Relaxed surfaces of BiVO4 (P21/m)

Miller indices refer to the conventional cell with roughly a = 5.1 Å, b = 7.2 Å, c = 4.9 Å, beta = 97.0°. A slab's termination, or an adsorbate's site, needn't be the most stable one. Unless it was free, the lattice is the bulk crystal's, which may come from another functional.

A (100) slab (6 Bi, 24 O and 6 V atoms), relaxed in r2SCAN:
36
Lattice="4.8366 0 0 0 7.2642 0 0 0 28.6616" pbc="T T F"
Bi 0.642 5.448 7.416
O 0.729 0.414 7.647
O 0.729 3.218 7.647
O 3.427 5.448 8.026
V 1.148 1.816 8.508
O 2.824 1.816 8.83
O 1.144 5.448 9.488
V 2.865 5.448 9.68
O 0.533 1.816 10.154
O 3.386 4.134 10.596
O 3.386 6.763 10.596
Bi 3.421 1.816 10.943
Bi 4.653 5.448 12.489
O 4.712 0.483 12.857
O 4.712 3.149 12.857
O 2.664 5.448 13.24
V 0.384 1.816 13.781
O 2.074 1.816 14.004
O 0.384 5.448 14.657
V 2.074 5.448 14.88
O 4.63 1.816 15.421
O 2.582 4.115 15.805
O 2.582 6.781 15.805
Bi 2.641 1.816 16.172
Bi 3.873 5.448 17.719
O 3.908 0.502 18.066
O 3.908 3.13 18.066
O 1.924 5.448 18.507
V 4.429 1.816 18.982
O 1.313 1.816 19.173
O 4.47 5.448 19.832
V 1.31 5.448 20.153
O 3.866 1.816 20.636
O 1.728 4.046 21.015
O 1.728 6.85 21.015
Bi 1.815 1.816 21.245

A (101) slab (8 Bi, 32 O and 8 V atoms), relaxed in r2SCAN:
48
Lattice="7.2642 0 0 0 7.6254 0 0 0 28.2798" pbc="T T F"
O 1.816 6.218 7.451
O 1.816 1.395 7.683
V 1.816 7.46 8.477
Bi 1.816 3.304 8.561
O 4.078 3.243 8.867
O 6.818 3.243 8.867
O 0.482 7.339 9.626
O 3.15 7.339 9.626
V 5.448 3.014 9.81
Bi 5.448 6.995 10.239
O 5.448 1.446 10.601
O 1.816 2.444 10.578
O 1.816 5.128 11.011
O 5.448 4.133 11.146
Bi 1.816 7.198 11.543
V 1.816 3.622 11.844
O 4.147 6.857 12.127
O 6.75 6.857 12.127
O 0.486 3.409 12.878
O 3.146 3.409 12.878
Bi 5.448 3.121 13.142
V 5.448 6.617 13.256
O 1.816 6.079 13.797
O 5.448 5.067 14.017
O 1.816 1.106 14.263
O 5.448 0.095 14.483
V 1.816 7.183 15.024
Bi 1.816 3.053 15.138
O 4.118 2.765 15.402
O 6.778 2.765 15.402
O 0.514 6.942 16.153
O 3.118 6.942 16.153
V 5.448 2.552 16.435
Bi 5.448 6.602 16.737
O 1.816 2.041 17.134
O 5.448 1.046 17.269
O 5.448 3.73 17.702
O 1.816 4.728 17.679
Bi 1.816 6.804 18.041
V 1.816 3.16 18.47
O 4.114 6.46 18.654
O 6.782 6.46 18.654
O 0.446 2.93 19.413
O 3.186 2.93 19.413
Bi 5.448 2.87 19.718
V 5.448 6.34 19.802
O 5.448 4.779 20.597
O 5.448 7.581 20.829

A (21-3) slab (16 Bi, 64 O and 16 V atoms), relaxed in r2SCAN:
96
Lattice="9.7761 0 0 1.3584 12.9345 0 0 0 28.4907" pbc="T T F"
O 1.153 3.756 6.928
V 1.06 4.456 8.338
O 9.452 5.546 8.374
O 2.475 5.503 8.569
O 1.953 11.272 8.793
Bi 9.142 7.538 8.853
O 4.541 7.863 8.886
O 1.663 8.424 8.94
O 0.916 3.206 9.595
O 7.128 7.096 9.563
V 1.436 10.043 9.714
O 5.496 2.452 9.931
V 5.861 8.151 9.929
O 6.437 9.769 9.908
Bi 2.876 6.963 9.951
O 9.466 9.997 10.015
O 9.141 12.735 10.306
Bi 3.784 12.158 10.624
O 6.383 12.628 10.559
O 9.831 7.107 10.857
O 3.058 1.445 10.963
V 4.826 1.401 10.962
O 2.433 10.148 11.101
Bi 7.824 11.02 11.076
O 0.66 0.251 11.267
O 5.161 7.706 11.444
V 8.736 0.348 11.552
Bi 1.21 2.882 11.582
O 2.661 4.585 11.645
O 8.493 2.004 11.851
Bi 6.895 3.598 12.038
O 9.438 4.566 12
V 9.21 6.226 12.25
O 5.543 1.892 12.487
O 7.536 6.377 12.489
O 4.433 11.904 12.675
O 5.149 4.979 12.896
O 9.605 12.255 12.862
V 3.452 5.048 13.095
O 7.086 9.16 13.096
O 3.21 6.709 13.376
Bi 5.71 7.345 13.446
O 10.073 6.796 13.599
Bi 1.713 8.539 13.56
O 4.179 9.256 13.735
V 3.871 10.905 13.97
O 7.467 3.613 14.115
O 2.173 10.958 14.166
O 9.565 9.639 14.325
O 2.913 4.05 14.376
V 7.867 9.692 14.521
O 7.559 11.341 14.755
O 0.306 0.866 14.891
Bi 10.025 12.058 14.93
Bi 4.669 0.318 15.044
O 7.17 0.953 15.115
V 6.928 2.615 15.396
O 4.652 11.437 15.395
O 5.23 2.683 15.595
O 2.134 8.342 15.629
O 7.305 8.693 15.816
O 2.843 1.286 16.001
O 4.836 5.77 16.004
V 1.17 1.436 16.241
O 0.942 3.097 16.491
Bi 3.484 4.065 16.452
O 1.887 5.658 16.639
O 7.719 3.077 16.845
Bi 9.17 4.781 16.908
V 1.643 7.314 16.939
O 6.577 12.891 17.047
O 9.72 7.412 17.224
Bi 3.914 9.577 17.414
O 9.305 10.449 17.39
O 7.321 6.217 17.528
V 5.554 6.261 17.529
O 0.548 0.555 17.634
O 5.355 7.969 17.932
Bi 7.954 8.439 17.867
O 2.597 7.862 18.184
Bi 7.504 0.7 18.539
O 2.272 10.6 18.476
O 4.883 5.21 18.56
O 5.301 10.828 18.583
V 5.877 12.446 18.561
V 10.302 10.554 18.777
O 3.251 0.566 18.928
O 9.464 4.456 18.895
Bi 1.237 0.124 19.637
O 10.075 12.174 19.551
O 7.197 12.734 19.604
O 9.785 9.325 19.698
O 7.905 2.159 19.921
O 0.928 2.116 20.117
V 9.32 3.206 20.153
O 9.227 3.907 21.563

A (21-3) slab (24 Bi, 96 O and 24 V atoms), relaxed in r2SCAN:
144
Lattice="9.7761 0 0 1.3584 12.9345 0 0 0 34.207" pbc="T T F"
O 1.089 3.744 6.936
V 1.02 4.448 8.346
O 9.406 5.527 8.411
O 2.428 5.513 8.538
O 1.963 11.273 8.798
Bi 9.157 7.534 8.872
O 4.556 7.852 8.859
O 1.681 8.43 8.953
O 0.906 3.199 9.609
O 7.142 7.14 9.589
V 1.444 10.049 9.721
Bi 2.889 6.945 9.932
V 5.855 8.185 9.912
O 6.408 9.81 9.875
O 5.497 2.505 10.024
O 9.471 9.994 10.001
O 9.164 12.748 10.297
O 6.389 12.667 10.593
Bi 3.774 12.153 10.667
O 9.851 7.102 10.877
V 4.818 1.424 11.027
O 3.054 1.466 11.029
O 2.429 10.173 11.119
Bi 7.828 11.031 11.053
O 0.654 0.256 11.294
O 5.14 7.756 11.428
V 8.727 0.345 11.57
Bi 1.206 2.891 11.599
O 2.652 4.636 11.584
O 8.477 2.002 11.865
O 9.409 4.571 12.044
Bi 6.892 3.589 12.07
V 9.209 6.241 12.273
O 7.544 6.431 12.509
O 5.546 1.884 12.559
O 4.432 11.893 12.708
O 9.539 12.225 12.846
O 5.126 4.978 12.862
V 3.436 5.055 13.047
O 7.065 9.246 13.045
O 3.201 6.71 13.371
Bi 5.679 7.41 13.432
O 10.071 6.79 13.638
Bi 1.724 8.551 13.607
O 4.181 9.246 13.764
V 3.883 10.904 14.02
O 7.444 3.636 14.177
O 2.814 3.97 14.236
O 2.182 10.952 14.213
O 9.542 9.634 14.308
O 0.269 0.9 14.463
V 7.851 9.69 14.496
O 7.574 11.328 14.842
Bi 10.02 12.087 14.919
Bi 4.744 0.281 15.063
O 7.193 0.963 15.168
O 4.683 11.461 15.407
V 6.909 2.625 15.458
O 2.783 1.38 15.68
O 5.205 2.654 15.664
O 2.098 8.339 15.684
O 7.217 8.577 15.669
V 1.08 1.405 15.857
O 4.664 5.548 15.896
O 0.796 3.046 16.235
Bi 3.24 3.778 16.299
Bi 9.143 4.892 16.454
O 1.78 5.62 16.542
O 7.723 3.163 16.846
V 1.511 7.268 16.909
O 0.486 0.294 17.054
O 7.17 6.004 17.134
O 9.589 7.311 17.073
O 5.138 0.085 17.153
V 5.471 6.047 17.298
O 9.035 10.151 17.361
O 5.202 7.694 17.665
Bi 7.615 8.422 17.753
Bi 3.742 9.537 17.908
O 6.187 10.268 17.972
O 2.318 7.766 18.311
V 5.902 11.91 18.349
O 9.541 4.737 18.538
O 4.884 4.975 18.523
O 1.777 10.66 18.543
O 4.199 11.934 18.527
V 9.849 10.69 18.749
O 2.299 1.854 18.8
O 9.566 12.351 19.039
Bi 0.88 0.099 19.144
Bi 6.738 1.227 19.288
O 9.185 1.986 19.365
V 8.908 3.624 19.711
O 6.714 12.415 19.744
O 7.216 3.68 19.899
O 4.801 2.362 19.994
O 4.168 9.345 19.971
O 9.314 9.679 20.029
V 3.1 2.41 20.187
O 2.802 4.068 20.443
Bi 5.258 4.763 20.6
O 6.688 6.525 20.569
Bi 1.303 5.904 20.775
O 3.781 6.605 20.836
O 9.694 4.068 21.162
V 3.547 8.26 21.16
O 1.856 8.336 21.345
O 7.22 1.09 21.361
O 2.55 1.422 21.499
O 1.436 11.431 21.648
O 9.215 6.883 21.698
V 7.549 7.074 21.934
Bi 9.866 9.725 22.137
O 7.349 8.744 22.163
O 8.282 11.312 22.342
V 6.673 0.034 22.637
O 4.33 8.678 22.623
Bi 5.776 10.423 22.608
O 1.842 5.558 22.779
O 4.97 0.124 22.913
O 4.553 3.141 23.087
Bi 8.931 2.283 23.154
O 3.928 11.848 23.178
V 2.164 11.891 23.18
O 6.907 6.212 23.33
Bi 3.209 1.161 23.539
O 0.594 0.647 23.614
O 7.594 0.567 23.91
O 7.288 3.32 24.206
O 1.486 10.809 24.183
O 0.574 3.504 24.332
V 1.127 5.13 24.295
Bi 4.094 6.369 24.275
V 5.538 3.265 24.486
O 9.617 6.174 24.618
O 6.076 10.115 24.598
O 5.302 4.884 25.254
O 2.427 5.463 25.348
Bi 7.602 5.78 25.335
O 5.019 2.041 25.409
O 4.555 7.802 25.669
O 7.353 7.787 25.796
V 5.962 8.867 25.861
O 5.893 9.57 27.271

A (20-1) slab (10 Bi, 40 O and 10 V atoms), relaxed in r2SCAN:
60
Lattice="7.2642 0 0 0 10.262 0 0 0 27.6112" pbc="T T F"
O 5.448 7.655 7.578
Bi 5.448 5.298 8.223
O 0.433 5.495 8.335
O 3.2 5.495 8.335
O 1.816 7.931 8.292
V 1.816 6.303 8.828
V 5.448 8.131 9.161
O 4.083 9.102 9.617
O 6.813 9.102 9.617
O 5.448 3.698 9.772
O 5.448 6.579 9.962
Bi 1.816 9.055 10.164
Bi 5.448 0.838 10.512
O 1.816 3.722 10.615
O 1.816 6.708 10.601
O 0.485 1.197 10.706
O 3.147 1.197 10.706
V 1.816 2.124 11.213
V 5.448 3.971 11.469
O 4.125 4.901 12.045
O 6.771 4.901 12.045
O 5.448 2.409 12.141
O 5.448 9.745 12.161
Bi 1.816 5.24 12.253
O 1.816 2.417 12.938
Bi 5.448 6.822 12.975
O 1.816 9.679 12.996
O 0.489 7.232 13.21
O 3.144 7.232 13.21
V 1.816 8.156 13.748
V 5.448 10.074 13.863
O 4.121 0.737 14.401
O 6.776 0.737 14.401
Bi 1.816 1.146 14.636
O 5.448 8.551 14.615
O 5.448 5.551 14.674
Bi 5.448 2.728 15.359
O 1.816 8.485 15.45
O 1.816 5.56 15.47
O 0.493 3.067 15.566
O 3.139 3.067 15.566
V 1.816 3.997 16.142
V 5.448 5.844 16.398
O 4.117 6.771 16.906
O 6.779 6.771 16.906
O 5.448 1.26 17.01
O 5.448 4.246 16.996
Bi 1.816 7.131 17.099
Bi 5.448 9.175 17.447
O 1.816 1.389 17.649
O 1.816 4.27 17.839
O 0.451 9.128 17.994
O 3.181 9.128 17.994
V 1.816 10.099 18.451
V 5.448 1.665 18.783
O 5.448 0.037 19.319
O 4.065 2.473 19.276
O 6.832 2.473 19.276
Bi 1.816 2.67 19.389
O 1.816 0.313 20.033

A (30-1) slab (14 Bi, 56 O and 14 V atoms), relaxed in r2SCAN:
84
Lattice="7.2642 0 0 0 14.6492 0 0 0 27.8385" pbc="T T F"
O 5.448 12.47 7.496
Bi 5.448 10.082 7.732
O 0.431 10.227 7.909
O 3.201 10.227 7.909
O 1.816 12.621 8.281
V 1.816 10.929 8.544
O 5.448 8.246 9.033
V 5.448 12.689 9.144
Bi 5.448 5.468 9.385
O 0.42 5.748 9.514
O 3.212 5.748 9.514
O 5.448 11.027 9.674
O 4.083 13.562 9.755
O 6.813 13.562 9.755
O 1.816 8.149 9.903
V 1.816 6.447 10.166
Bi 1.816 13.427 10.316
O 1.816 11.043 10.363
O 5.448 3.754 10.66
V 5.448 8.296 10.751
Bi 5.448 0.757 10.976
O 5.448 6.623 11.179
O 0.485 0.999 11.257
O 3.147 0.999 11.257
O 4.127 9.103 11.461
O 6.769 9.103 11.461
O 1.816 3.49 11.551
Bi 1.816 9.318 11.745
V 1.816 1.835 11.915
O 1.816 6.408 11.925
V 5.448 3.737 12.407
O 5.448 13.81 12.382
Bi 5.448 10.853 12.728
O 5.448 2.075 12.793
O 0.486 11.143 13.047
O 3.146 11.143 13.047
O 4.126 4.54 13.109
O 6.771 4.54 13.109
O 1.816 13.584 13.223
Bi 1.816 4.833 13.344
O 1.816 1.864 13.662
V 1.816 11.958 13.721
V 5.448 13.875 14.118
O 5.448 9.32 14.176
Bi 5.448 6.35 14.494
O 5.448 12.249 14.616
O 0.494 6.643 14.73
O 3.139 6.643 14.73
O 4.118 0.041 14.792
O 6.778 0.041 14.792
O 1.816 9.109 15.046
Bi 1.816 0.331 15.11
V 1.816 7.446 15.432
O 1.816 12.023 15.456
O 5.448 4.776 15.913
V 5.448 9.349 15.924
Bi 5.448 1.866 16.093
O 5.448 7.693 16.287
O 0.495 2.081 16.378
O 3.137 2.081 16.378
O 4.118 10.185 16.582
O 6.779 10.185 16.582
O 1.816 4.561 16.659
Bi 1.816 10.427 16.863
V 1.816 2.888 17.088
O 1.816 7.429 17.179
O 5.448 0.141 17.476
Bi 5.448 12.406 17.523
V 5.448 4.737 17.673
O 5.448 3.035 17.936
O 0.451 12.271 18.084
O 3.181 12.271 18.084
O 1.816 0.157 18.165
O 4.053 5.435 18.324
O 6.844 5.435 18.324
Bi 1.816 5.715 18.454
V 1.816 13.144 18.694
O 1.816 2.938 18.806
V 5.448 0.254 19.294
O 5.448 13.212 19.557
O 4.063 0.956 19.929
O 6.833 0.956 19.929
Bi 1.816 1.102 20.107
O 1.816 13.363 20.342

A (13-2) slab (14 Bi, 56 O and 14 V atoms), relaxed in r2SCAN:
84
Lattice="10.5317 0 0 -3.2861 10.2752 0 0 0 30.073" pbc="T T F"
O -0.899 7.35 7.252
O 7.968 5.167 7.739
V -1.862 6.668 8.308
O 9.445 1.464 8.825
O 7.513 7.832 8.967
O 4.851 9.354 9.317
Bi 8.506 3.938 9.428
O -0.953 5.892 9.674
V 8.828 0.475 9.956
O 0.24 3.623 10.481
Bi 6.158 7.842 10.513
O 6.939 5.028 10.574
O 7.749 1.567 10.861
Bi 0.927 5.686 10.983
O 6.745 9.909 11.034
O 2.205 1.572 11.077
O 5.133 3.005 11.073
V 1.232 2.746 11.66
V 5.917 4.267 11.754
O 7.874 7.602 12.07
O 3.762 9.271 12.232
O 2.056 4.175 12.293
Bi 6.387 1.263 12.43
O 4.848 5.451 12.464
O -0.524 5.702 12.502
O 2.184 6.978 12.621
Bi -2.138 10.105 12.645
O 0.296 1.904 12.828
O 6.928 3.443 12.92
V -1.669 6.812 13.218
V 2.973 8.292 13.354
O 8.006 1.222 13.91
O 4.128 2.968 13.971
Bi 3.413 5.161 13.994
O -0.892 8.118 13.981
O 1.862 9.378 14.142
O 6.93 9.65 14.202
O 2.577 0.66 14.343
O 8 5.841 14.306
Bi 8.748 3.662 14.422
O 4.051 7.511 14.45
V 9.121 0.448 14.981
V 3.325 2.002 15.092
O 5.109 5.215 15.623
O 9.87 1.79 15.73
Bi 0.412 9.064 15.651
O 1.16 6.885 15.767
O 2.23 3.075 15.871
O 7.298 3.348 15.931
O -0.479 4.608 16.092
Bi 5.747 7.564 16.079
O 5.032 9.758 16.102
O 4.44 1.228 16.163
V 6.187 4.434 16.719
V 0.297 5.914 16.855
O 1.618 0.547 17.245
O 2.233 9.282 17.153
Bi 0.767 2.621 17.428
O 6.976 5.747 17.452
Bi 6.06 1.188 17.643
O -0.847 7.023 17.571
O 4.312 7.274 17.609
O 5.398 3.455 17.841
O 7.105 8.551 17.78
O 1.286 5.124 18.003
V 3.243 8.458 18.319
V -2.603 9.979 18.413
O 10.241 0.878 18.996
O 2.415 2.817 19.039
O 4.027 9.721 19
Bi 8.233 7.04 19.09
O 4.697 0.883 19.212
O 2.221 7.698 19.499
Bi 3.002 4.883 19.56
O -1.612 9.103 19.592
V 3.618 1.976 20.117
O -0.419 6.833 20.399
Bi 0.654 8.788 20.645
O 4.309 3.371 20.756
O 1.648 4.894 21.106
O 3.001 0.986 21.248
V 0.491 6.058 21.765
O 1.192 7.558 22.334
O -0.472 5.375 22.821

A (11-1) slab (8 Bi, 32 O and 8 V atoms), relaxed in r2SCAN:
48
Lattice="6.5424 0 0 -2.9892 8.1992 0 0 0 27.8937" pbc="T T F"
O 2.794 1.8 7.192
O 5.137 0.34 7.599
V 3.979 1.367 8.229
O 3.315 5.202 8.333
Bi 0.504 1.449 8.592
O 5.17 2.628 8.807
O 1.143 3.49 9.169
O 3.072 0.709 9.607
V 2.323 4.768 9.552
Bi -1.084 4.655 9.77
O 1.328 6.084 10.089
O 6.232 0.427 10.457
O 3.475 4.282 10.761
O -1.22 6.784 10.994
Bi 0.824 7.871 11.31
O -0.288 3.846 11.612
V -2.292 7.924 11.692
O 1.756 0.887 12.269
O 4.368 1.893 12.451
V 5.385 3.15 12.934
O 3.217 7.218 12.871
Bi 2.209 3.099 13.151
O 4.26 4.24 13.703
O -0.622 6.709 13.902
O 0.058 2.636 13.991
O 1.719 5.105 14.191
Bi 3.769 6.246 14.743
O 2.762 2.127 15.023
V 0.593 6.195 14.959
O 1.611 7.453 15.443
O 0.669 0.259 15.625
V 1.728 1.421 16.201
O -0.276 5.499 16.281
Bi 5.155 1.475 16.583
O 0.656 2.561 16.9
O 2.504 5.064 17.133
O 2.736 0.72 17.437
O 4.65 3.262 17.804
Bi 0.52 4.69 18.124
O 5.896 0.437 18.286
V 3.655 4.578 18.342
O -1.707 5.855 18.724
O 0.808 6.717 19.087
Bi -1.068 7.897 19.301
O 2.664 4.143 19.561
V 1.999 7.978 19.665
O 3.831 0.806 20.295
O 3.185 7.546 20.701

A (10-1) slab (6 Bi, 24 O and 6 V atoms), relaxed in r2SCAN:
36
Lattice="6.5424 0 0 0 7.2642 0 0 0 25.7705" pbc="T T F"
O 3.587 5.448 7.743
O 3.075 1.816 8.155
V 2.558 5.448 9.031
O 1.49 4.071 9.105
O 1.49 6.825 9.105
O 5.345 0.485 9.185
O 5.345 3.148 9.185
Bi 5.648 5.448 9.187
V 4.325 1.816 9.308
Bi 1.307 1.816 9.468
O 3.705 5.448 10.344
O 3.242 1.816 10.76
O 6.373 5.448 11.286
O 5.948 1.816 11.844
V 5.398 5.448 12.704
O 1.658 0.486 12.867
Bi 3.826 1.816 12.899
O 1.658 3.146 12.867
O 4.321 4.118 12.903
Bi 2.152 5.448 12.871
O 4.321 6.778 12.903
V 0.58 1.816 13.067
O 0.031 5.448 13.927
O 6.148 1.816 14.485
O 2.737 5.448 15.01
O 2.273 1.816 15.427
Bi 4.671 5.448 16.302
V 1.653 5.448 16.462
Bi 0.331 1.816 16.583
O 0.633 4.117 16.586
O 0.633 6.78 16.586
O 4.489 0.439 16.665
V 3.42 1.816 16.74
O 4.489 3.193 16.665
O 2.903 5.448 17.616
O 2.391 1.816 18.027
